Relaxed crystal structures

Rb2KInF6 (I4/m), relaxed in PBE:
{"group": "I4/m", "cell": {"a": 6.491, "c": 9.411}, "sites": [["Rb", "4d", 0, 0.5, 0.25], ["K", "2a", 0, 0, 0], ["In", "2b", 0, 0, 0.5], ["F", "4e", 0, 0, 0.2753], ["F", "8h", 0.2163, 0.341, 0]]}

KBF4 (R3m), relaxed in PBE:
{"group": "R3m", "cell": {"a": 5.716, "c": 9.83}, "sites": [["B", "3a", 0, 0, 0], ["K", "3a", 0, 0, 0.4216], ["F", "3a", 0, 0, 0.1439], ["F", "9b", 0.8648, 0.1352, 0.9539]]}

KH2F2(BF4) (C2), relaxed in PBE:
{"group": "C2", "cell": {"a": 8.08, "b": 7.054, "c": 5.044, "beta": 82.8}, "sites": [["K", "2a", 0, 0, 0], ["B", "2a", 0, 0.5082, 0], ["F", "4c", 0.1384, 0.6208, 0.0337], ["F", "4c", 0.9599, 0.3865, 0.2264], ["F", "4c", 0.1744, 0.952, 0.4873], ["H", "4c", 0.2867, 0.9265, 0.4094]]}
